Relaxed surfaces of Sc3InN2 (P63/mmc)

Miller indices refer to the conventional cell with roughly a = 3.2 Å, c = 19.9 Å. A slab's termination, or an adsorbate's site, needn't be the most stable one. Unless it was free, the lattice is the bulk crystal's, which may come from another functional.

A (0001) slab with In beyond the crystal's formula (In3N4Sc6), relaxed in r2SCAN+rVV10:
13
Lattice="3.2277 0 0 -1.6139 2.7953 0 0 0 34.8746" pbc="T T F"
In 0 0 7.427
Sc 1.614 0.932 9.968
N 0 1.864 11.121
Sc 0 0 12.442
N 1.614 0.932 13.785
Sc 0 1.864 14.916
In 0 0 17.437
Sc 0 1.864 19.958
N 1.614 0.932 21.09
Sc 0 0 22.433
N 0 1.864 23.753
Sc 1.614 0.932 24.906
In 0 0 27.448

A (0001) slab with N2Sc3 beyond the crystal's formula (In2N6Sc9), relaxed in r2SCAN+rVV10:
17
Lattice="3.2277 0 0 -1.6139 2.7953 0 0 0 39.8203" pbc="T T F"
Sc 1.614 0.932 7.429
N 0 1.864 8.602
Sc 0 0 9.911
N 1.614 0.932 11.266
Sc 0 1.864 12.386
In 0 0 14.914
Sc 0 1.864 17.435
N 1.614 0.932 18.577
Sc 0 0 19.91
N 0 1.864 21.243
Sc 1.614 0.932 22.385
In 0 0 24.906
Sc 1.614 0.932 27.435
N 0 1.864 28.555
Sc 0 0 29.909
N 1.614 0.932 31.219
Sc 0 1.864 32.391
